Relaxed structures: amorphous Zr50Nb35Ti15 oxide

A learned potential made each cell by melting and quenching, and DFT then relaxed it at 0 K.

A cell of the glass, with its volume free (Nb10O67Ti5Zr16), relaxed in r2SCAN+rVV10:
98
Lattice="10.7289 0 0 0 10.7289 0 0 0 10.7289" pbc="T T T"
O 1.808 3.473 0.122
O 5.531 10.613 0.33
Ti 7.436 10.358 0.408
O 9.537 7.801 0.531
O 4.559 3.074 0.573
O 1.636 7.151 0.552
Nb 1.303 5.369 0.709
O 4.338 7.152 1.029
O 0.922 1.231 1.166
O 7.455 1.242 1.422
O 8.797 3.56 1.375
O 9.157 10.197 1.428
Zr 6.462 3.035 1.521
O 6.902 8.818 1.527
Zr 9.657 1.393 1.659
Zr 2.975 1.916 1.691
Zr 4.75 9.095 1.652
O 5.964 5.022 1.83
O 2.816 5.033 2.072
O 3.76 0.204 2.304
Zr 8.797 8.356 2.377
O 0.291 4.786 2.519
Nb 4.582 5.904 2.528
O 8.461 6.254 2.707
O 4.99 2.324 2.876
O 0.024 7.968 2.989
Nb 9.067 4.613 3.055
O 3.115 8.441 3.118
O 1.982 2.451 3.403
O 7.407 3.542 3.39
O 5.454 9.621 3.538
O 9.67 2.141 3.595
O 5.321 7.119 3.705
Nb 5.166 0.704 3.896
Zr 1.983 4.474 3.934
O 0.972 10.413 3.913
Nb 1.433 8.605 3.951
O 8.669 9.399 4.137
O 4.015 4.832 4.263
O 6.873 1.073 4.474
O 1.687 6.426 4.546
Zr 0.398 1.449 4.888
Ti 4.456 8.377 4.937
O 9.039 4.524 5.042
Zr 7.95 2.596 5.21
O 4.245 0.408 5.488
O 0.986 3.431 5.495
O 8.67 7.049 5.48
Ti 9.242 8.818 5.682
O 2.666 8.872 5.693
O 0.374 8.23 5.942
O 4.017 6.878 6.042
O 5.739 8.892 5.97
O 4.218 2.955 6.176
O 6.704 3.995 6.176
O 10.273 10.448 6.192
O 1.833 0.948 6.28
O 9.575 1.988 6.259
Zr 4.763 5.017 6.274
Zr 1.919 6.806 6.522
Nb 8.226 5.654 6.604
O 6.488 6.345 6.899
Nb 3.581 1.451 6.978
O 2.736 4.955 7.03
O 0.303 5.576 7.059
O 8.169 9.362 7.145
O 7.258 1.618 7.203
Zr 1.334 9.837 7.193
Ti 1.049 3.988 7.252
Zr 8.963 0.43 7.735
Zr 6.254 8.364 7.842
O 8.239 4.114 8.078
O 8.963 6.674 8.078
O 2.338 2.63 8.208
Nb 6.544 3.061 8.216
O 2.991 10.599 8.172
O 5.102 4.365 8.337
O 1.928 7.995 8.35
O 5.462 10.044 8.436
O 0.19 0.156 8.626
O 4.816 1.835 8.595
O 0.003 3.271 8.657
O 4.637 7.375 8.818
O 8.094 0.06 9.531
Ti 4.31 0.017 9.616
Zr 3.607 3.525 9.63
O 7.231 8.231 9.665
Zr 0.958 1.695 9.799
Nb 3.124 7.48 9.83
O 2.855 5.499 9.935
Nb 8.578 6.99 9.935
O 7.044 2.922 10.002
Zr 9.12 3.838 9.955
O 2.999 1.307 10.364
O 9.713 1.933 10.412
O 10.433 5.347 10.432
O 7.778 5.454 10.443
O 3.468 9.252 10.563

A cell of the glass, with its volume free (Nb12O68Ti4Zr15), relaxed in r2SCAN+rVV10:
99
Lattice="10.7666 0 0 0 10.7666 0 0 0 10.7666" pbc="T T T"
O 2.623 1.702 0.088
O 10.431 5.939 0.124
O 9.271 2.229 0.361
Nb 10.454 3.902 0.361
O 5.462 6.749 0.498
O 4.515 3.433 0.697
O 2.445 7.446 0.809
O 5.81 9.609 0.843
O 8.942 10.361 0.797
O 1.604 4.675 1.053
Ti 10.645 9.927 1.063
Nb 0.699 7.073 1.295
Ti 3.58 9.412 1.252
O 6.634 4.479 1.432
O 8.317 6.72 1.358
Nb 6.66 7.916 1.479
O 1.843 10.126 1.484
O 0.521 2.419 1.761
O 4.09 0.32 1.895
O 9.412 4.037 2.156
Zr 2.182 1.253 2.329
O 10.554 8.464 2.347
O 7.689 1.293 2.464
O 3.868 5.417 2.539
Zr 6.082 0.081 2.615
Nb 9.413 2.034 2.613
O 4.398 8.36 2.586
O 10.451 0.319 2.788
O 3.009 3.098 2.82
Zr 5.122 3.75 2.768
O 0.602 6.068 2.904
Zr 8.114 5.35 3.043
O 7.141 9.129 2.98
O 6.448 6.58 3.066
Nb 2.065 4.833 3.236
O 5.206 1.871 3.558
O 7.117 3.741 3.779
Zr 4.535 6.84 3.899
O 2.707 0.679 4.278
Zr 10.161 9.61 4.252
O 9.665 2.445 4.362
O 1.314 9.232 4.356
O 1.184 3.906 4.538
O 2.671 6.258 4.622
O 5.519 10.371 4.646
O 5.04 4.677 4.722
O 9.032 5.477 4.829
O 8.875 8.207 4.916
Ti 4.504 1.048 5.125
O 8.405 0.017 5.342
Ti 6.377 3.576 5.528
O 5.443 7.619 5.527
Zr 7.027 9.146 5.638
O 0.078 0.177 5.726
Zr 10.282 4 5.75
Nb 1.958 10.295 5.846
O 5.489 2.175 6.16
O 2.999 8.798 6.22
O 8.131 2.892 6.348
O 0.49 5.741 6.357
Zr 9.46 6.928 6.455
Zr 2.06 7.006 6.546
O 3.312 0.834 6.611
Nb 9.304 1.157 6.671
O 0.235 8.346 6.666
O 10.718 2.391 6.864
O 7.537 7.458 6.902
O 6.48 4.684 7.026
Zr 5.741 6.586 7.266
O 9.142 5.015 7.433
O 6.508 9.856 7.366
O 3.674 6.286 7.519
O 1.598 10.397 7.899
O 9.445 10.57 8.071
Nb 7.897 3.877 8.295
O 8.744 2.155 8.532
O 9.541 7.448 8.629
Zr 2.925 1.022 8.714
O 3.075 3.044 8.691
O 1.749 7.619 8.657
Zr 0.249 9.075 8.689
O 5.251 7.838 8.76
O 4.717 0.581 9.007
O 7.045 5.866 9.222
Zr 5.854 9.777 9.294
O 6.334 3.497 9.41
Zr 3.48 7.239 9.576
O 7.278 0.323 9.817
O 0.782 3.366 9.785
Nb 9.028 0.739 9.949
O 8.87 4.493 10.002
O 3.831 5.241 9.986
O 0.166 0.015 10.109
Nb 8.626 6.667 10.058
O 3.697 9.243 10.189
Nb 2.741 3.535 10.443
O 7.552 8.22 10.396
Nb 5.686 4.802 10.624
O 10.752 8.38 10.683

A cell of the glass, with its volume free (Nb10O67Ti5Zr16), relaxed in r2SCAN+rVV10:
98
Lattice="10.6463 0 0 0 10.6463 0 0 0 10.6463" pbc="T T T"
O 0.963 4.448 0.028
O 2.401 0.287 0.133
Zr 8.294 6.912 0.075
O 4.804 9.04 0.099
Zr 10.128 3.178 0.179
O 10.304 7.325 0.339
O 6.967 0.281 0.579
O 3.152 2.803 0.581
O 5.763 3.993 0.704
O 10.639 9.827 0.672
O 6.38 6.856 1.066
Zr 2.485 4.631 1.168
O 2.437 8.126 1.177
Zr 4.406 7.47 1.278
Zr 8.765 10.579 1.325
Nb 3.503 0.983 1.523
O 7.743 2.814 1.641
O 8.289 8.639 1.645
Nb 0.689 8.088 1.678
O 10.2 1.658 1.883
O 10.112 4.008 2.147
O 8.523 6 2.128
O 1.186 6.078 2.227
O 3.89 5.788 2.541
Zr 5.942 3.873 2.745
O 4.287 10.395 2.71
O 2.166 1.509 2.777
O 4.612 2.368 2.772
Zr 7.243 7.39 2.937
O 0.842 9.56 3.023
Ti 10.117 5.659 3.139
O 5.252 8.03 3.084
Nb 8.969 2.808 3.229
O 2.375 4.022 3.285
O 8.721 0.639 3.376
O 10.157 7.547 3.398
Zr 0.445 0.721 3.633
O 6.387 5.623 3.93
Nb 2.583 5.989 3.99
O 7.221 2.891 4.071
O 2.171 7.759 4.138
Ti 5.292 9.639 4.109
O 7.258 8.907 4.326
Zr 3.144 2.535 4.433
O 9.191 4.534 4.399
O 6.335 0.468 4.638
O 10.34 2.358 4.619
O 0.793 5.557 4.691
O 4.991 3.669 4.886
Ti 0.527 8.554 4.889
O 10.079 10.104 5.08
Ti 8.176 10.337 5.111
O 2.009 0.881 5.161
O 3.84 5.845 5.402
O 4.32 9.491 5.563
Zr 6.166 2.141 5.78
Nb 5.822 5.345 5.815
Zr 0.025 4.025 5.865
O 2.099 3.7 6.021
O 4.227 1.574 6.065
O 10.243 7.665 6.102
O 8.006 1.236 6.281
O 1.754 9.15 6.341
O 7.051 6.65 6.397
Nb 2.963 10.555 6.591
O 6.893 3.99 6.686
O 8.036 9.354 6.783
Ti 2.965 4.976 7.204
O 9.505 3.03 7.333
O 10.283 5.335 7.363
O 4.793 5.428 7.526
O 2.059 6.391 7.69
Nb 7.345 8.017 7.796
Zr 0.349 7.412 7.902
O 10.119 0.234 7.968
O 2.026 0.726 8.058
Nb 8.745 1.414 8.121
O 5.597 8.62 8.052
O 4.326 0.126 8.315
Zr 8.528 4.819 8.282
O 8.986 7.088 8.564
O 6.973 0.82 8.721
O 3.055 3.913 8.662
O 5.325 2.943 9.016
O 0.925 8.993 8.992
O 6.86 5.897 9.129
Zr 3.271 1.917 9.28
O 8.221 2.972 9.393
Zr 5.106 4.876 9.526
Nb 5.715 9.997 9.489
Nb 0.587 0.094 9.676
O 7.439 8.739 9.657
O 0.921 2.07 9.764
O 9.362 0.957 10.163
O 9.12 5.025 10.19
Zr 6.622 2.205 10.516
O 4.817 1.072 10.608
O 3.746 5.879 10.644

A cell of the glass, with its volume free (Nb12O70Ti5Zr15), relaxed in r2SCAN+rVV10:
102
Lattice="10.9502 0 0 0 10.9502 0 0 0 10.9502" pbc="T T T"
O 1.269 10.515 0.118
Zr 5.283 7.214 0.232
O 7.076 8.263 0.349
Nb 7.978 9.833 0.429
O 3.157 7.902 0.517
O 0.688 1.91 0.625
O 10.817 7.212 0.559
Zr 3.835 4.232 0.803
O 7.669 4.418 0.774
Nb 2.652 0.895 0.859
O 1.802 4.307 0.91
O 10.213 4.538 0.972
O 3.704 10.43 1.284
O 5.277 5.555 1.472
O 9.593 9.5 1.563
Zr 10.737 0.331 1.758
O 7.138 10.885 1.771
O 3.595 2.371 1.97
O 5.131 7.887 2.196
Ti 3.191 8.659 2.165
O 9.255 1.491 2.277
Ti 0.548 4.641 2.269
O 8.761 6.619 2.314
Nb 8.155 4.936 2.533
Zr 10.574 7.862 2.473
O 1.658 0.773 2.568
O 1.337 9.056 2.582
O 7.096 2.933 2.821
O 0.732 6.247 2.911
O 3.742 4.647 3.056
Nb 7.625 1.273 3.197
Nb 4.956 6.268 3.325
O 9.744 4.244 3.364
Ti 3.045 2.97 3.642
O 3.225 7.228 3.557
O 1.26 3.48 3.692
O 6.699 5.523 3.679
O 3.527 9.654 3.921
O 10.69 10.804 3.919
Zr 1.773 10.581 4.311
O 9.813 8.082 4.39
O 3.067 1.3 4.621
O 5.698 7.959 4.732
O 6.141 1.38 4.754
O 8.711 1.832 4.809
O 8.116 10.337 4.771
O 4.208 3.307 5.242
Zr 10.539 3.911 5.188
Zr 3.709 8.228 5.371
O 4.281 6.051 5.488
O 1.5 8.449 5.471
Zr 7.417 8.629 5.494
O 8.413 4.268 5.624
O 0.181 5.811 5.639
Zr 9.844 0.202 5.705
Ti 4.6 1.168 5.767
O 10.913 2.059 5.919
Nb 10.76 7.765 5.957
O 1.216 0.072 6.222
Zr 7.389 2.574 6.197
O 8.391 7.09 6.256
O 4.49 10.313 6.263
O 1.741 3.8 6.364
Nb 3.575 4.605 6.488
O 10.027 9.361 6.785
O 5.703 1.861 7.137
Nb 1.339 1.81 7.271
O 10.203 4.136 7.34
Zr 8.671 5.458 7.318
O 6.708 9.184 7.306
O 8.525 1.237 7.358
O 3.194 1.635 7.37
O 3.574 8.332 7.46
O 2.465 5.978 7.579
Ti 0.824 5.04 7.768
O 10.508 6.732 7.761
O 7.308 4.058 7.932
O 4.464 4.062 7.954
Nb 5.052 9.553 8.073
O 0.16 0.798 8.469
O 1.221 3.242 8.686
O 4.713 0.117 9.027
Zr 4.745 2.203 8.985
O 1.088 8.258 9.244
Nb 8.484 1.277 9.283
Zr 2.859 7.249 9.25
O 6.848 2.126 9.548
O 8.838 5.714 9.482
O 4.749 8.283 9.507
Zr 0.131 10.037 9.536
O 0.744 5.524 9.591
O 9.478 8.738 9.738
O 9.27 2.892 9.848
O 6.306 5.924 9.831
Nb 10.242 6.978 9.814
O 7.391 10.625 9.76
Nb 7.108 4.321 9.946
O 3.689 5.765 10.312
O 3.229 2.057 10.396
Zr 0.234 3.501 10.514
O 5.314 3.585 10.496
O 9.591 0.254 10.654

A cell of the glass, with its volume free (Nb12O70Ti4Zr16), relaxed in r2SCAN+rVV10:
102
Lattice="10.8315 0 0 0 10.8315 0 0 0 10.8315" pbc="T T T"
Nb 7.228 0.248 0.119
Zr 9.792 1.955 0.082
Nb 2.889 5.482 0.208
O 1.765 7 0.476
O 4.306 3.916 0.61
Nb 8.61 5.045 0.605
O 5.734 1.364 0.805
Nb 2.077 2.235 0.831
O 1.678 4.086 0.801
O 4.459 6.376 0.811
O 10.536 8.562 0.928
Zr 5.841 8.067 1.027
O 8.831 0.46 1.223
Zr 4.275 0.07 1.345
O 2.267 10.801 1.324
O 10.033 5.779 1.439
O 8.829 3.261 1.603
O 0.478 1.655 1.74
O 7.661 7.55 1.804
O 6.802 9.94 1.788
Zr 8.901 9.246 1.885
O 7.214 5.088 2.092
O 3.319 2.106 2.224
O 4.348 8.99 2.177
Zr 5.167 4.801 2.286
Zr 0.56 7.067 2.304
O 2.446 6.219 2.789
Nb 1.18 10.65 2.879
O 5.398 6.773 3.004
O 1.677 8.752 3.036
O 4.864 0.546 3.284
O 6.026 3.103 3.291
Nb 7.986 3.374 3.361
O 9.628 7.733 3.414
O 10.16 10.407 3.374
O 3.754 4.341 3.601
Zr 3.576 7.742 3.583
Zr 7.478 6.659 3.801
O 8.976 1.986 3.957
O 8.706 4.879 4.112
O 2.134 0.587 4.161
Zr 3.937 2.325 4.246
O 0.546 6.075 4.282
O 6.538 8.52 4.517
Ti 2.25 5.123 4.564
Nb 5.556 10.273 4.632
O 7.394 0.031 4.813
O 1.975 3.188 4.782
O 6.346 5.399 5.03
O 3.845 9.266 4.991
Zr 9.442 0.481 5.218
O 3.346 6.513 5.287
Nb 10.361 7.418 5.387
O 8.296 7.196 5.623
O 4.949 1.073 5.653
O 1.106 8.352 5.7
O 9.525 9.25 5.662
O 4.533 3.59 5.91
O 0.008 1.671 5.989
O 7.281 2.769 6.042
Ti 7.688 8.929 6.092
Nb 6.145 4.262 6.456
O 1.902 4.93 6.502
Nb 1.163 3.005 6.605
O 5.968 9.93 6.629
Zr 2.661 9.165 6.782
O 10.278 6.3 6.889
O 8.421 0.088 7.078
Zr 6.543 1.138 7.065
Zr 3.328 6.161 7.437
O 4.359 7.955 7.403
O 1.403 10.613 7.383
O 2.356 2.222 7.703
O 10.606 3.707 7.726
O 7.823 5.088 7.739
O 5.307 5.481 7.847
O 7.468 8.467 7.899
O 2.038 7.667 8.138
O 5.747 2.652 8.207
O 3.81 10.415 8.234
Nb 9.765 5.239 8.399
O 10.127 8.78 8.604
Zr 5.503 9.138 8.609
Ti 8.742 9.85 8.766
Nb 2.199 0.508 8.923
O 6.671 0.101 8.97
Ti 6.76 5.941 9.075
O 3.016 5.243 9.262
O 0.185 6.105 9.405
O 9.385 0.504 9.581
O 5.929 7.447 9.812
Zr 0.719 8.081 9.777
O 8.491 6.263 9.895
O 1.712 9.853 9.904
O 0.939 1.735 10.039
O 9.52 3.918 10.129
Zr 5.613 2.816 10.18
O 6.612 4.649 10.349
O 3.492 1.471 10.377
O 7.59 2.115 10.392
O 8.025 9.291 10.509
O 5.168 9.729 10.666
